Relaxed structures: Pnma TiSi(001) on R-3m Sb(01-15)

4 cells of TiSi(001) on 3 of Sb(01-15), with [120] along [31-4-1]; the film is strained by +0.7% and −0.1% in the plane and −0.1% along its normal. The learned potential PET-MAD placed the film on the substrate, for up to three pairs of terminations. DFT then relaxed up to 6 Å on each side of the interface, with the rest of the substrate held and the rest of the film rigid, and the same atoms of each slab alone.

The interface (36 Sb, 40 Si and 40 Ti atoms), relaxed in r2SCAN+rVV10:
116
Lattice="-6.4945 -7.3031 0 6.4945 -7.3031 0 0 0 35.84" pbc="T T F"
Sb 0.002 -11.33 6.608
Sb -2.163 -4.027 6.608
Sb 2.167 -4.027 6.608
Sb -4.328 -5.806 7.318
Sb 0.002 -5.807 7.318
Sb 4.332 -5.807 7.318
Sb -2.17 -8.277 8.428
Sb 2.16 -8.277 8.428
Sb -0.005 -0.974 8.428
Sb -0.003 -10.05 9.17
Sb -2.168 -2.747 9.17
Sb 2.161 -2.747 9.17
Sb -4.336 -5.127 10.188
Sb -0.006 -5.127 10.188
Sb 4.323 -5.127 10.188
Sb -0.006 -14.217 10.968
Sb -2.171 -6.914 10.968
Sb 2.159 -6.914 10.968
Sb 4.33 -9.167 12.233
Sb -4.307 -9.159 12.265
Sb -0.059 -9.182 12.263
Sb -0.011 -3.624 12.922
Sb -2.189 -11.029 12.976
Sb 2.191 -10.891 13.008
Sb -2.162 -5.825 13.744
Sb 2.054 -6.037 14.032
Sb 0.071 -13.172 14.39
Sb -0.164 -7.684 14.769
Sb -4.134 -7.599 14.769
Sb 4.189 -6.958 15.97
Sb -2.209 -3.591 15.968
Sb -2.356 -10.459 16.102
Sb 1.721 -4.753 16.607
Sb 0.267 -1.721 16.649
Sb 1.541 -9.271 16.715
Sb 1.435 -12.249 16.762
Ti 3.958 -8.855 18.188
Si -0.732 -6.999 18.167
Si -0.696 -10.652 18.262
Ti -2.522 -8.763 18.314
Si 5.846 -6.998 18.311
Ti -2.59 -5.26 18.251
Ti 3.999 -5.213 18.277
Si -0.772 -3.486 18.35
Si 2.465 -10.681 19.346
Si -4.105 -7.053 19.296
Si 2.479 -7.037 19.269
Si 2.497 -3.349 19.345
Ti 0.621 -8.808 19.398
Ti 0.677 -5.238 19.389
Ti 0.621 -12.487 19.459
Ti 0.611 -1.608 19.464
Ti -1.636 -10.669 20.704
Ti -1.651 -7.024 20.71
Ti 4.859 -7.044 20.706
Ti -1.67 -3.378 20.731
Si -3.465 -8.841 20.812
Si 3.026 -8.837 20.76
Si -3.485 -5.223 20.773
Si 3.046 -5.209 20.767
Si -0.212 -12.505 21.841
Si -0.199 -8.847 21.827
Si -0.201 -5.201 21.817
Si -0.207 -1.556 21.843
Ti 1.618 -10.673 21.912
Ti -4.888 -7.029 21.933
Ti 1.619 -7.017 21.91
Ti 1.625 -3.383 21.921
Ti 3.899 -8.852 23.189
Ti -2.588 -8.849 23.206
Ti -2.596 -5.199 23.192
Ti 3.902 -5.199 23.2
Si -0.774 -10.678 23.282
Si -0.774 -7.026 23.282
Si 5.72 -7.026 23.282
Si -0.774 -3.375 23.282
Si 2.472 -10.677 24.332
Si -4.023 -7.025 24.332
Si 2.472 -7.025 24.332
Si 2.472 -3.374 24.332
Ti 0.66 -12.497 24.41
Ti 0.66 -8.845 24.41
Ti 0.66 -5.194 24.41
Ti 0.66 -1.542 24.41
Ti -1.644 -10.675 25.703
Si -3.449 -8.85 25.749
Si 3.046 -8.85 25.749
Ti -1.644 -7.024 25.703
Ti 4.851 -7.024 25.703
Si -3.449 -5.198 25.749
Si 3.045 -5.198 25.749
Ti -1.644 -3.372 25.703
Si -0.218 -12.5 26.82
Si -0.218 -8.849 26.82
Si -0.218 -5.197 26.82
Si -0.218 -1.546 26.82
Ti 1.595 -10.677 26.856
Ti -4.899 -7.026 26.856
Ti 1.595 -7.026 26.856
Ti 1.595 -3.374 26.856
Ti -2.616 -8.849 28.15
Ti 3.879 -8.849 28.15
Ti -2.616 -5.197 28.15
Ti 3.879 -5.198 28.15
Si -0.787 -10.673 28.373
Si -0.787 -7.021 28.373
Si 5.707 -7.021 28.373
Si -0.787 -3.37 28.373
Ti 0.858 -12.498 29.2
Ti 0.858 -8.846 29.2
Ti 0.858 -5.195 29.2
Ti 0.858 -1.543 29.2
Si 2.545 -10.673 29.299
Si -3.949 -7.021 29.299
Si 2.545 -7.021 29.299
Si 2.545 -3.37 29.299

The strained slab of Pnma TiSi(001) alone (40 Si and 40 Ti atoms), relaxed in r2SCAN+rVV10:
80
Lattice="-6.4945 -7.3031 0 6.4945 -7.3031 0 0 0 24" pbc="T T F"
Si -0.711 -10.667 6.467
Si -0.711 -7.016 6.467
Si 5.784 -7.015 6.467
Si -0.71 -3.364 6.467
Ti -2.389 -8.841 6.558
Ti 4.106 -8.841 6.559
Ti -2.388 -5.189 6.559
Ti 4.106 -5.189 6.558
Si 2.493 -10.667 7.411
Si -4.001 -7.016 7.412
Si 2.493 -7.016 7.412
Si 2.493 -3.364 7.411
Ti 0.609 -12.493 7.65
Ti 0.609 -8.841 7.65
Ti 0.608 -5.19 7.65
Ti 0.609 -1.538 7.65
Ti -1.652 -10.668 8.934
Ti -1.652 -7.016 8.935
Ti 4.843 -7.016 8.935
Ti -1.652 -3.365 8.934
Si -3.47 -8.842 8.959
Si 3.024 -8.842 8.96
Si -3.47 -5.19 8.96
Si 3.024 -5.19 8.959
Si -0.21 -12.493 10.049
Si -0.21 -8.842 10.049
Si -0.21 -5.19 10.049
Si -0.21 -1.539 10.049
Ti 1.607 -10.668 10.075
Ti -4.887 -7.016 10.075
Ti 1.608 -7.016 10.075
Ti 1.607 -3.364 10.075
Ti -2.602 -8.842 11.387
Ti 3.892 -8.842 11.387
Ti -2.602 -5.19 11.387
Ti 3.892 -5.19 11.387
Si -0.781 -10.668 11.475
Si -0.781 -7.017 11.475
Si 5.714 -7.017 11.475
Si -0.781 -3.365 11.475
Si 2.465 -10.668 12.525
Si -4.029 -7.016 12.525
Si 2.465 -7.016 12.525
Si 2.465 -3.364 12.525
Ti 0.654 -12.488 12.603
Ti 0.654 -8.836 12.603
Ti 0.654 -5.185 12.603
Ti 0.654 -1.533 12.603
Ti -1.65 -10.666 13.896
Si -3.455 -8.84 13.941
Si 3.039 -8.84 13.941
Ti -1.65 -7.014 13.896
Ti 4.844 -7.014 13.896
Si -3.455 -5.189 13.941
Si 3.039 -5.189 13.941
Ti -1.65 -3.363 13.896
Si -0.225 -12.491 15.013
Ti 1.589 -10.668 15.049
Si -0.225 -8.839 15.013
Ti -4.906 -7.016 15.049
Ti 1.589 -7.016 15.049
Si -0.225 -5.188 15.013
Ti 1.589 -3.365 15.049
Si -0.225 -1.536 15.013
Ti -2.622 -8.84 16.343
Ti 3.873 -8.84 16.343
Ti -2.622 -5.188 16.343
Ti 3.873 -5.188 16.343
Si -0.794 -10.663 16.566
Si -0.794 -7.012 16.566
Si 5.701 -7.012 16.566
Si -0.794 -3.36 16.566
Ti 0.852 -12.488 17.393
Ti 0.852 -8.837 17.393
Ti 0.852 -5.185 17.393
Ti 0.852 -1.534 17.393
Si 2.539 -10.664 17.492
Si -3.955 -7.012 17.492
Si 2.539 -7.012 17.492
Si 2.539 -3.361 17.492
